Relaxed structures: Fm-3m KH(100) on Fd-3m Ge(100)

1 cell of KH(100) on 1 of Ge(100), with [01-1] along [011]; the film is strained by +0.6% and +0.6% in the plane and +0.1% along its normal. The learned potential PET-MAD placed the film on the substrate, for up to three pairs of terminations. DFT then relaxed up to 6 Å on each side of the interface, with the rest of the substrate held and the rest of the film rigid, and the same atoms of each slab alone.

The interface (16 Ge, 9 H and 7 K atoms), relaxed in r2SCAN+rVV10:
32
Lattice="4.0008 0 0 0 4.0008 0 0 0 53.76" pbc="T T F"
H 1.194 2.016 6.611
H 2.812 2.007 6.616
Ge 0.005 2.009 7.555
Ge 0.003 0.008 8.933
Ge 2.004 0.005 10.342
Ge 2.001 2.005 11.763
Ge 0 2 13.179
Ge 0 0 14.594
Ge 2 0 16.008
Ge 2 2 17.423
Ge 0 2 18.837
Ge 0 0 20.252
Ge 2 0 21.666
Ge 2 2 23.081
Ge 3.999 1.998 24.504
Ge 3.933 3.998 25.925
Ge 1.927 3.996 27.367
Ge 2.732 1.995 28.602
H 1.895 1.994 30.132
K 0.331 3.995 30.287
K 2.147 1.986 33.063
H 0.132 3.985 33.1
H 2.132 1.982 35.876
K 0.131 3.983 35.876
K 2.132 1.982 38.69
H 0.131 3.983 38.69
H 2.132 1.982 41.503
K 0.131 3.983 41.503
K 2.141 1.99 44.31
H 0.129 3.986 44.315
H 2.126 1.981 47.077
K 0.131 3.983 47.123

The strained slab of Fm-3m KH(100) alone (7 H and 7 K atoms), relaxed in r2SCAN+rVV10:
14
Lattice="4.0008 0 0 0 4.0008 0 0 0 30.24" pbc="T T F"
H 2.12 1.984 6.734
K 0.123 3.985 6.692
K 2.115 1.981 9.509
H 0.118 3.983 9.499
H 2.118 1.976 12.301
K 0.118 3.976 12.301
K 2.118 1.976 15.115
H 0.118 3.976 15.115
H 2.118 1.976 17.929
K 0.118 3.976 17.929
K 2.127 1.984 20.736
H 0.116 3.98 20.741
H 2.113 1.974 23.503
K 0.117 3.976 23.549
